Relaxed surfaces of BSb4Cu15Te20 (I-4)

Miller indices refer to the conventional cell with roughly a = 13.3 Å, c = 12.0 Å. A slab's termination, or an adsorbate's site, needn't be the most stable one. Unless it was free, the lattice is the bulk crystal's, which may come from another functional.

A (312) slab (3 B, 45 Cu, 12 Sb and 60 Te atoms), relaxed in r2SCAN with the first 60 atoms held:
120
Lattice="11.2006 0 0 1.5667 27.7095 0 0 0 22.4688" pbc="T T F"
Te 3.942 1.578 6.022
Te 7.874 2.717 6.037
Te 0.946 4.26 6.027
Te 10.635 15.142 6.003
Te 7.128 18.087 6.041
Te 11.901 23.705 5.969
Te 8.899 26.312 5.997
Te 8.731 7.213 6.065
Te 6.227 13.603 6.128
Te 10.979 19.232 6.142
Te 4.116 20.733 6.054
Te 0.013 0.039 6.22
Te 5.283 9.728 6.172
Te 2.503 12.175 6.191
Te 4.693 24.761 6.213
Te 4.797 5.628 6.298
Te 1.762 8.549 6.295
Te 9.537 11.106 6.339
Te 3.241 16.558 6.456
Te 7.95 22.132 6.506
Cu 8.817 0.498 6.89
Cu 1.556 1.924 6.95
Cu 11.293 12.817 6.949
Cu 2.329 25.451 6.922
Cu 5.575 3.31 6.994
Sb 9.576 4.718 7.008
Cu 2.42 6.156 6.954
Cu 6.336 7.5 7.033
Cu 10.508 8.849 6.961
Cu 7.099 11.378 7.005
Cu 3.911 14.183 7.011
Sb 8.042 15.621 6.974
Cu 12.022 17.057 7.009
Sb 1.535 21.24 6.982
Cu 9.554 24.019 6.995
B 3.205 10.167 7.093
Cu 4.782 18.455 7.105
Cu 8.686 19.815 7.133
Sb 6.377 26.832 7.071
Cu 5.565 22.544 7.162
Te 3.216 10.168 9.346
Te 8.784 0.617 9.46
Te 1.381 1.677 9.516
Te 2.355 6.228 9.512
Te 10.618 8.771 9.514
Te 11.076 12.803 9.524
Te 2.63 25.337 9.465
Te 5.786 3.187 9.555
Te 6.317 7.202 9.612
Te 7.113 11.725 9.552
Te 4.189 14.381 9.567
Te 11.92 17.383 9.551
Te 9.424 23.843 9.562
Te 4.938 18.683 9.683
Te 8.534 19.893 9.691
Te 5.655 22.408 9.717
Te 9.578 4.601 9.848
Te 8.001 15.727 9.806
Te 1.486 21.242 9.798
Te 6.412 26.755 9.905
Cu 4.715 12.009 10.347
Cu 11.212 6.487 10.44
Cu 3.995 7.951 10.371
Cu 0.918 10.627 10.365
B 6.383 20.324 10.406
Cu 3.248 23.018 10.391
Cu 6.465 0.925 10.522
Cu 10.362 2.274 10.546
Sb 3.156 3.665 10.541
Cu 8.783 13.392 10.466
Cu 5.605 16.319 10.461
Cu 9.54 17.662 10.473
Cu 2.498 18.989 10.484
Cu 10.235 21.617 10.494
Cu 7.123 24.344 10.537
Cu 3.964 27.249 10.469
Cu 7.166 5.034 10.612
Sb 8.018 9.232 10.687
Sb 1.56 14.857 10.728
Sb 11.223 25.858 10.666
Te 6.424 20.35 12.692
Te 4.109 7.835 12.937
Te 0.881 10.763 12.923
Te 4.686 12.061 12.933
Te 11.183 6.488 13.003
Te 8.949 13.418 13.013
Te 5.52 16.257 13.023
Te 9.682 17.467 13.04
Te 2.498 18.876 13.048
Te 10.466 21.845 13.034
Te 3.144 23.168 12.966
Te 3.877 27.391 13.028
Te 6.62 1.065 13.134
Te 10.165 2.296 13.138
Cu 7.99 22.268 13.075
Te 7.335 24.683 13.071
B 8.008 2.76 13.22
Te 7.273 4.846 13.213
Cu 7.264 18.029 13.163
Cu 4.009 20.845 13.173
Cu 4.139 1.378 13.317
Cu 4.82 5.445 13.298
Cu 0.657 4.125 13.352
Cu 5.576 9.797 13.424
Cu 9.632 11.024 13.409
Te 3.105 3.646 13.453
Cu 8.773 6.842 13.483
Cu 9.071 26.453 13.62
Cu 12.593 27.635 13.559
Te 7.972 9.19 13.72
Cu 2.35 12.688 13.662
Cu 10.609 15.202 13.693
Cu 3.095 16.503 13.688
Cu 12 23.743 13.665
Sb 6.419 13.862 14.239
Sb 1.667 8.382 14.255
Sb 11.228 19.438 14.327
Sb 4.791 25.026 14.3
Te 11.236 25.87 14.644
Te 1.625 14.805 14.724

A (310) slab (3 B, 45 Cu, 12 Sb and 60 Te atoms), relaxed in r2SCAN with the first 60 atoms held:
120
Lattice="11.9583 0 0 -5.9792 21.1782 0 0 0 25.2113" pbc="T T F"
Sb 0.205 8.488 5.716
Te 10.363 2.048 5.831
Sb 6.118 4.303 5.786
Te -1.639 10.615 5.825
Te -1.604 14.84 5.838
Sb 0.237 16.974 5.806
Sb -5.749 21.078 5.763
Te -1.613 6.345 5.879
Te 4.382 18.926 5.921
Te -1.575 19.133 5.912
Te 4.296 2.172 5.976
Te 4.337 6.468 6.03
Te 4.68 10.855 6.005
Te 4.632 14.505 6.026
Cu 5.599 0.086 6.548
Cu -0.43 12.715 6.515
Cu -0.54 4.19 6.631
Cu 5.538 16.799 6.612
Cu 5.592 8.573 6.659
B 5.662 12.688 6.732
Te 7.729 0.102 7.907
Te 1.653 12.712 7.93
Te 7.715 8.371 8.015
Cu -2.985 10.581 7.985
Cu 3.089 10.564 8.006
Te 7.447 12.689 8.006
Cu -2.989 14.787 7.973
Cu 3.07 14.869 8.041
Te -4.302 16.954 7.968
Cu 2.887 2.208 8.107
Cu 9.176 2.238 8.086
Cu 9.153 6.235 8.132
Cu 2.882 6.295 8.116
Cu -2.941 19.115 8.061
Cu 3.025 19.059 8.071
Te 7.559 4.232 8.238
Te 1.561 8.505 8.191
Te 1.536 0.015 8.263
Te 1.565 16.942 8.299
Te 1.333 4.25 8.355
Cu 5.992 12.765 10.126
Sb 6.005 0.024 10.168
Te 4.318 2.293 10.228
Te 10.627 2.324 10.213
B 0 4.236 10.229
Cu 5.979 4.236 10.229
Te -1.331 6.147 10.246
Te 4.318 6.178 10.231
Cu -0.013 8.368 10.171
Te -1.67 10.351 10.176
Te 4.388 10.762 10.228
Sb -0.026 12.646 10.206
Te -1.66 14.938 10.164
Te -1.591 18.887 10.231
Cu -0.013 0.104 10.288
Sb 6.005 8.448 10.291
Te 4.319 14.711 10.295
Cu 0.013 16.884 10.333
Sb 5.953 17.004 10.253
Te 4.309 19.299 10.282
Te 7.618 12.745 12.135
Te 1.348 4.22 12.153
Te 7.643 4.228 12.172
Te 1.594 8.486 12.183
Te -4.349 21.126 12.237
Cu 9.105 2.146 12.267
Cu 2.879 2.173 12.304
Cu 2.866 6.279 12.304
Cu 9.095 6.315 12.292
Cu -2.966 10.602 12.351
Cu 3.018 10.599 12.365
Cu -2.932 14.862 12.368
Cu 2.922 14.918 12.418
Cu -2.92 19.02 12.395
Cu 2.919 19.001 12.406
Te 7.639 0.048 12.49
Te 1.366 16.959 12.466
Te 7.662 8.424 12.58
Te 1.614 12.729 12.558
Te -4.404 16.945 12.577
Te 4.408 1.804 14.327
Te -1.294 15.022 14.316
B -0.015 16.959 14.336
Te -1.288 18.893 14.339
Te 10.409 2.327 14.447
Te 4.364 6.507 14.37
Te -1.515 10.943 14.42
Cu 0.185 4.232 14.498
Sb 5.967 4.17 14.489
Te -1.543 6.148 14.451
Sb -0.01 8.537 14.524
Te 4.438 10.35 14.471
Sb 5.998 12.721 14.477
Te 4.343 15.057 14.536
Te 4.343 18.832 14.523
Cu 0.164 21.048 14.606
Sb -5.949 21.146 14.582
Cu 6.109 8.392 14.675
Cu 0.195 12.915 14.717
Cu 6.073 16.944 14.725
Cu 2.324 14.749 15.937
Cu -3.208 14.843 15.907
Cu 2.637 2.051 16.039
Cu 2.536 6.317 16.037
Cu -3.178 19.052 15.961
Cu 2.349 19.119 15.959
Cu 8.552 2.183 16.093
Cu 8.551 6.366 16.081
Cu 2.586 10.553 16.111
Cu 8.619 10.57 16.053
Te 1.199 16.94 16.228
Te 1.527 4.156 16.621
Te -4.267 16.944 16.635
Te 7.614 12.78 16.723
Te 7.452 0.078 16.751
Te 7.419 4.276 16.848
Te 1.49 8.43 16.849
Te 7.51 8.5 16.758
Te -4.339 21.075 16.846
Te 1.508 12.639 16.854

A (310) slab with H2O added as an adsorbate (3 B, 45 Cu, 2 H, 1 O, 12 Sb and 60 Te atoms), relaxed in r2SCAN with the first 60 atoms held:
123
Lattice="11.9583 0 0 -5.9792 21.1782 0 0 0 25.2113" pbc="T T F"
Te 7.427 4.254 5.861
Te 1.483 8.454 5.865
Te 1.52 12.658 5.888
Te -4.356 21.096 5.866
Te 7.48 0.05 5.982
Te 7.502 8.486 5.965
Te 7.582 12.766 6
Te 1.519 4.172 6.103
Te -4.311 16.946 6.105
Te 1.223 16.935 6.401
Cu 8.562 2.167 6.623
Cu 8.553 6.35 6.616
Cu 2.593 10.564 6.616
Cu 2.626 2.066 6.678
Cu 2.53 6.339 6.665
Cu 8.603 10.563 6.66
Cu -3.204 19.059 6.724
Cu 2.41 19.09 6.735
Cu -3.24 14.839 6.782
Cu 2.391 14.771 6.751
Cu 6.09 8.394 8.04
Cu 0.187 12.887 8.012
Cu 6.097 16.939 8.074
Sb -5.939 21.139 8.147
Cu 0.174 21.065 8.117
Cu 0.175 4.229 8.223
Sb 5.966 4.172 8.218
Sb -0.016 8.532 8.193
Te 4.351 15.056 8.239
Te 4.354 18.825 8.244
Te 10.411 2.318 8.276
Te -1.552 6.146 8.26
Te 4.354 6.503 8.34
Te 4.432 10.358 8.268
Te -1.532 10.932 8.295
Sb 6.004 12.724 8.273
Te -1.291 15.017 8.326
B -0.019 16.956 8.278
Te -1.28 18.896 8.303
Te 4.406 1.809 8.381
Te 7.649 8.418 10.126
Te 1.591 12.708 10.191
Te -4.318 16.944 10.189
Te 1.331 16.959 10.158
Te 7.639 0.066 10.251
Cu -2.866 14.859 10.305
Cu 2.856 14.913 10.324
Cu -2.856 19.02 10.276
Cu 2.866 19.001 10.33
Cu 2.866 2.177 10.398
Cu 2.856 6.266 10.405
Cu 9.092 6.319 10.423
Cu -2.99 10.589 10.364
Cu 2.99 10.589 10.364
Cu 9.103 2.158 10.452
Te 7.64 4.234 10.539
Te 1.591 8.47 10.537
Te -4.319 21.113 10.478
Te 1.331 4.219 10.571
Te 7.649 12.76 10.603
Cu 11.912 0.095 12.403
B -0.009 4.233 12.438
Sb 6.019 8.447 12.436
Te 4.279 14.73 12.435
Cu 0.006 16.907 12.371
Te 4.283 19.29 12.443
Sb 5.999 0.032 12.538
Te 4.276 2.301 12.517
Te 10.612 2.326 12.514
Cu 5.942 4.235 12.459
Te -1.365 6.135 12.498
Te 4.287 6.181 12.506
Cu -0.052 8.348 12.51
Te 4.342 10.741 12.507
Sb 0.012 12.629 12.536
Cu 5.913 12.759 12.471
Te -1.632 14.94 12.545
Sb 5.967 17 12.456
Te -1.619 18.881 12.502
Te -1.682 10.331 12.553
Te 1.303 4.256 14.344
Te 1.497 0.007 14.446
Te 1.545 16.913 14.44
Te 7.512 4.224 14.473
Te 1.517 8.531 14.532
Cu 2.838 2.204 14.626
Cu 9.15 2.247 14.636
Cu 9.115 6.216 14.606
Cu 2.836 6.313 14.61
Te 7.368 12.682 14.555
Te 7.701 8.375 14.721
Cu 8.925 10.623 14.708
Cu -3.014 14.723 14.696
Cu 3.128 14.873 14.746
Te -4.312 16.92 14.747
Cu 2.999 19.043 14.657
Cu -2.981 19.105 14.66
Te 7.708 0.095 14.806
Cu 3.134 10.551 14.781
Te 1.708 12.711 14.819
Cu -0.575 4.195 16.065
Cu 5.585 8.556 16.098
Cu 5.548 16.808 16.145
Cu 5.574 0.085 16.159
Cu -0.405 12.714 16.176
B 5.993 12.688 16.376
Te 4.302 6.458 16.694
Te 4.255 2.157 16.751
Te 4.698 10.832 16.777
Te 4.66 14.522 16.757
Te -1.645 14.803 16.848
Te 4.367 18.931 16.804
Te -1.614 19.14 16.809
Te 10.334 2.058 16.892
Sb 6.077 4.289 16.926
Te -1.656 6.335 16.863
Te -1.679 10.654 16.868
Sb 0.184 16.979 16.92
Sb -5.774 21.091 16.95
Sb 0.149 8.48 17.004
H 7.617 11.921 17.604
O 7.03 12.706 17.624
H 7.615 13.489 17.582

A (310) slab with H2O added as an adsorbate (3 B, 45 Cu, 2 H, 1 O, 12 Sb and 60 Te atoms), relaxed in r2SCAN with the first 60 atoms held:
123
Lattice="11.9583 0 0 -5.9792 21.1782 0 0 0 25.2113" pbc="T T F"
Te 7.427 4.254 5.861
Te 1.483 8.454 5.865
Te 1.52 12.658 5.888
Te -4.356 21.096 5.866
Te 7.48 0.05 5.982
Te 7.502 8.486 5.965
Te 7.582 12.766 6
Te 1.519 4.172 6.103
Te -4.311 16.946 6.105
Te 1.223 16.935 6.401
Cu 8.562 2.167 6.623
Cu 8.553 6.35 6.616
Cu 2.593 10.564 6.616
Cu 2.626 2.066 6.678
Cu 2.53 6.339 6.665
Cu 8.603 10.563 6.66
Cu -3.204 19.059 6.724
Cu 2.41 19.09 6.735
Cu -3.24 14.839 6.782
Cu 2.391 14.771 6.751
Cu 6.09 8.394 8.04
Cu 0.187 12.887 8.012
Cu 6.097 16.939 8.074
Sb -5.939 21.139 8.147
Cu 0.174 21.065 8.117
Cu 0.175 4.229 8.223
Sb 5.966 4.172 8.218
Sb -0.016 8.532 8.193
Te 4.351 15.056 8.239
Te 4.354 18.825 8.244
Te 10.411 2.318 8.276
Te -1.552 6.146 8.26
Te 4.354 6.503 8.34
Te 4.432 10.358 8.268
Te -1.532 10.932 8.295
Sb 6.004 12.724 8.273
Te -1.291 15.017 8.326
B -0.019 16.956 8.278
Te -1.28 18.896 8.303
Te 4.406 1.809 8.381
Te 7.649 8.418 10.126
Te 1.591 12.708 10.191
Te -4.318 16.944 10.189
Te 1.331 16.959 10.158
Te 7.639 0.066 10.251
Cu -2.866 14.859 10.305
Cu 2.856 14.913 10.324
Cu -2.856 19.02 10.276
Cu 2.866 19.001 10.33
Cu 2.866 2.177 10.398
Cu 2.856 6.266 10.405
Cu 9.092 6.319 10.423
Cu -2.99 10.589 10.364
Cu 2.99 10.589 10.364
Cu 9.103 2.158 10.452
Te 7.64 4.234 10.539
Te 1.591 8.47 10.537
Te -4.319 21.113 10.478
Te 1.331 4.219 10.571
Te 7.649 12.76 10.603
Cu 11.927 0.098 12.412
B -0.025 4.23 12.443
Sb 6.025 8.449 12.44
Te 4.295 14.717 12.423
Cu -0.013 16.898 12.354
Te 4.297 19.29 12.432
Sb 6.001 0.034 12.534
Te 4.281 2.31 12.506
Te 10.612 2.317 12.514
Cu 5.957 4.231 12.469
Te -1.368 6.134 12.5
Te 4.301 6.173 12.487
Cu -0.068 8.352 12.495
Te 4.368 10.755 12.488
Sb -0.012 12.633 12.517
Cu 5.968 12.765 12.53
Sb 5.972 16.997 12.462
Te -1.615 18.887 12.502
Te -1.7 10.332 12.569
Te -1.657 14.946 12.559
Te 1.336 4.252 14.307
Te 1.535 16.934 14.406
Te -4.46 21.175 14.446
Te 7.528 4.225 14.486
Te 1.529 8.514 14.489
Cu 2.849 2.199 14.604
Cu 9.123 2.205 14.616
Cu 9.103 6.246 14.6
Cu 2.852 6.307 14.574
Cu 3.01 19.038 14.635
Te 7.687 8.384 14.739
Cu 3.077 10.553 14.708
Te 7.407 12.693 14.685
Cu -3.002 14.775 14.737
Cu 3.052 14.872 14.677
Cu -2.952 19.109 14.674
Te 7.693 0.07 14.807
Cu 8.945 10.596 14.75
Te 1.646 12.707 14.797
Te -4.312 16.946 14.761
B 5.638 12.7 15.982
Cu 5.536 8.601 16.053
Cu 5.515 16.819 16.101
Cu 5.565 0.035 16.167
Cu -0.447 12.701 16.197
Cu -0.066 4.212 16.479
Te 4.279 2.147 16.732
Te 4.293 6.474 16.684
Te 4.643 10.878 16.726
Te 4.619 14.522 16.691
Te 10.467 2.126 16.78
Te -1.51 6.287 16.759
Te 4.35 18.937 16.797
Te -1.608 19.101 16.836
Sb 6.086 4.304 16.929
Te -1.661 10.613 16.906
Te -1.623 14.823 16.876
Sb 0.222 16.953 16.908
Sb -5.771 21.083 16.95
Sb 0.196 8.496 16.981
H 2.135 3.522 17.813
H 2.104 5.049 17.776
O 1.528 4.277 17.896

A (310) slab with NH3 added as an adsorbate (3 B, 45 Cu, 3 H, 1 N, 12 Sb and 60 Te atoms), relaxed in r2SCAN with the first 60 atoms held:
124
Lattice="11.9583 0 0 -5.9792 21.1782 0 0 0 25.2113" pbc="T T F"
Te 7.427 4.254 5.861
Te 1.483 8.454 5.865
Te 1.52 12.658 5.888
Te -4.356 21.096 5.866
Te 7.48 0.05 5.982
Te 7.502 8.486 5.965
Te 7.582 12.766 6
Te 1.519 4.172 6.103
Te -4.311 16.946 6.105
Te 1.223 16.935 6.401
Cu 8.562 2.167 6.623
Cu 8.553 6.35 6.616
Cu 2.593 10.564 6.616
Cu 2.626 2.066 6.678
Cu 2.53 6.339 6.665
Cu 8.603 10.563 6.66
Cu -3.204 19.059 6.724
Cu 2.41 19.09 6.735
Cu -3.24 14.839 6.782
Cu 2.391 14.771 6.751
Cu 6.09 8.394 8.04
Cu 0.187 12.887 8.012
Cu 6.097 16.939 8.074
Sb -5.939 21.139 8.147
Cu 0.174 21.065 8.117
Cu 0.175 4.229 8.223
Sb 5.966 4.172 8.218
Sb -0.016 8.532 8.193
Te 4.351 15.056 8.239
Te 4.354 18.825 8.244
Te 10.411 2.318 8.276
Te -1.552 6.146 8.26
Te 4.354 6.503 8.34
Te 4.432 10.358 8.268
Te -1.532 10.932 8.295
Sb 6.004 12.724 8.273
Te -1.291 15.017 8.326
B -0.019 16.956 8.278
Te -1.28 18.896 8.303
Te 4.406 1.809 8.381
Te 7.649 8.418 10.126
Te 1.591 12.708 10.191
Te -4.318 16.944 10.189
Te 1.331 16.959 10.158
Te 7.639 0.066 10.251
Cu -2.866 14.859 10.305
Cu 2.856 14.913 10.324
Cu -2.856 19.02 10.276
Cu 2.866 19.001 10.33
Cu 2.866 2.177 10.398
Cu 2.856 6.266 10.405
Cu 9.092 6.319 10.423
Cu -2.99 10.589 10.364
Cu 2.99 10.589 10.364
Cu 9.103 2.158 10.452
Te 7.64 4.234 10.539
Te 1.591 8.47 10.537
Te -4.319 21.113 10.478
Te 1.331 4.219 10.571
Te 7.649 12.76 10.603
Cu 11.914 0.097 12.403
B -0.008 4.232 12.438
Sb 6.022 8.447 12.44
Te 4.287 14.724 12.428
Cu -0.004 16.907 12.362
Te 4.289 19.291 12.439
Sb 6 0.032 12.537
Te 4.277 2.301 12.515
Te 10.612 2.326 12.514
Cu 5.945 4.232 12.459
Te -1.367 6.132 12.498
Te 4.293 6.179 12.501
Cu -0.062 8.348 12.499
Te 4.349 10.744 12.502
Sb -0.001 12.629 12.524
Cu 5.929 12.758 12.492
Te -1.64 14.941 12.549
Sb 5.97 16.998 12.459
Te -1.622 18.884 12.502
Te -1.69 10.33 12.558
Te 1.304 4.253 14.344
Te 1.498 0.005 14.446
Te 1.546 16.925 14.417
Te 7.514 4.226 14.473
Te 1.52 8.519 14.508
Cu 2.839 2.202 14.623
Cu 9.151 2.25 14.635
Cu 9.117 6.219 14.609
Cu 2.843 6.306 14.605
Te 7.366 12.681 14.591
Te 7.702 8.376 14.73
Cu 8.93 10.623 14.724
Cu -3.011 14.722 14.709
Cu 3.099 14.871 14.713
Cu 3.005 19.048 14.65
Cu -2.981 19.103 14.663
Te 7.711 0.099 14.803
Cu 3.106 10.553 14.751
Te 1.694 12.711 14.797
Te -4.311 16.919 14.755
Cu -0.578 4.192 16.059
Cu 5.584 8.553 16.104
Cu 5.546 16.808 16.149
Cu 5.578 0.085 16.155
Cu -0.405 12.714 16.181
B 5.986 12.688 16.408
Te 4.257 2.156 16.747
Te 4.3 6.455 16.694
Te 4.62 14.528 16.726
Te 4.657 10.823 16.75
Te -1.62 14.818 16.848
Te 4.365 18.933 16.801
Te -1.604 19.138 16.806
Te 10.332 2.058 16.892
Sb 6.078 4.287 16.925
Te -1.646 6.335 16.86
Te -1.648 10.635 16.871
Sb 0.208 16.987 16.906
Sb -5.775 21.092 16.948
Sb 0.178 8.468 16.989
H 7.616 11.891 17.646
H 7.595 13.537 17.639
N 6.995 12.707 17.66
H 6.49 12.703 18.546

A (310) slab with NH3 added as an adsorbate (3 B, 45 Cu, 3 H, 1 N, 12 Sb and 60 Te atoms), relaxed in r2SCAN with the first 60 atoms held:
124
Lattice="11.9583 0 0 -5.9792 21.1782 0 0 0 25.2113" pbc="T T F"
Te 7.427 4.254 5.861
Te 1.483 8.454 5.865
Te 1.52 12.658 5.888
Te -4.356 21.096 5.866
Te 7.48 0.05 5.982
Te 7.502 8.486 5.965
Te 7.582 12.766 6
Te 1.519 4.172 6.103
Te -4.311 16.946 6.105
Te 1.223 16.935 6.401
Cu 8.562 2.167 6.623
Cu 8.553 6.35 6.616
Cu 2.593 10.564 6.616
Cu 2.626 2.066 6.678
Cu 2.53 6.339 6.665
Cu 8.603 10.563 6.66
Cu -3.204 19.059 6.724
Cu 2.41 19.09 6.735
Cu -3.24 14.839 6.782
Cu 2.391 14.771 6.751
Cu 6.09 8.394 8.04
Cu 0.187 12.887 8.012
Cu 6.097 16.939 8.074
Sb -5.939 21.139 8.147
Cu 0.174 21.065 8.117
Cu 0.175 4.229 8.223
Sb 5.966 4.172 8.218
Sb -0.016 8.532 8.193
Te 4.351 15.056 8.239
Te 4.354 18.825 8.244
Te 10.411 2.318 8.276
Te -1.552 6.146 8.26
Te 4.354 6.503 8.34
Te 4.432 10.358 8.268
Te -1.532 10.932 8.295
Sb 6.004 12.724 8.273
Te -1.291 15.017 8.326
B -0.019 16.956 8.278
Te -1.28 18.896 8.303
Te 4.406 1.809 8.381
Te 7.649 8.418 10.126
Te 1.591 12.708 10.191
Te -4.318 16.944 10.189
Te 1.331 16.959 10.158
Te 7.639 0.066 10.251
Cu -2.866 14.859 10.305
Cu 2.856 14.913 10.324
Cu -2.856 19.02 10.276
Cu 2.866 19.001 10.33
Cu 2.866 2.177 10.398
Cu 2.856 6.266 10.405
Cu 9.092 6.319 10.423
Cu -2.99 10.589 10.364
Cu 2.99 10.589 10.364
Cu 9.103 2.158 10.452
Te 7.64 4.234 10.539
Te 1.591 8.47 10.537
Te -4.319 21.113 10.478
Te 1.331 4.219 10.571
Te 7.649 12.76 10.603
Cu -0.027 0.095 12.415
B -0.022 4.229 12.448
Sb 6.022 8.45 12.438
Te 4.296 14.717 12.422
Cu -0.013 16.899 12.354
Te 4.3 19.289 12.431
Sb 6.001 0.032 12.532
Te 4.278 2.308 12.508
Te 10.617 2.315 12.51
Cu 5.951 4.231 12.462
Te -1.363 6.134 12.495
Te 4.297 6.174 12.491
Cu -0.065 8.354 12.497
Te 4.367 10.757 12.488
Sb -0.012 12.632 12.516
Cu 5.969 12.764 12.53
Sb 5.974 16.996 12.462
Te -1.616 18.885 12.502
Te -1.699 10.332 12.569
Te -1.656 14.946 12.558
Te 1.328 4.25 14.327
Te 1.536 16.932 14.404
Te 7.529 4.225 14.474
Te 1.532 8.511 14.491
Te -4.458 21.176 14.452
Cu 2.85 2.203 14.611
Cu 9.116 2.205 14.596
Cu 9.095 6.247 14.579
Cu 2.852 6.3 14.583
Cu 3.014 19.033 14.634
Te 7.693 8.388 14.73
Cu 3.075 10.554 14.707
Te 7.408 12.695 14.685
Cu -3 14.775 14.737
Cu 3.052 14.87 14.675
Cu -2.95 19.11 14.677
Te 7.702 0.066 14.799
Cu 8.948 10.601 14.75
Te 1.645 12.707 14.796
Te -4.309 16.946 14.761
B 5.639 12.702 15.982
Cu 5.55 8.602 16.054
Cu 5.519 16.819 16.102
Cu 5.579 0.033 16.162
Cu -0.447 12.699 16.197
Cu -0.006 4.215 16.553
Te 4.3 2.142 16.723
Te -1.526 6.278 16.739
Te 4.313 6.474 16.679
Te 4.647 10.876 16.722
Te 4.619 14.524 16.689
Te 10.455 2.137 16.76
Te 4.348 18.935 16.8
Te -1.598 19.102 16.834
Sb 6.1 4.301 16.921
Te -1.661 10.613 16.909
Te -1.621 14.822 16.876
Sb 0.227 16.949 16.907
Sb -5.788 21.093 16.944
Sb 0.182 8.483 16.973
H 2.058 3.484 17.997
N 1.427 4.282 18.031
H 2.019 5.107 17.953
H 1.005 4.299 18.953
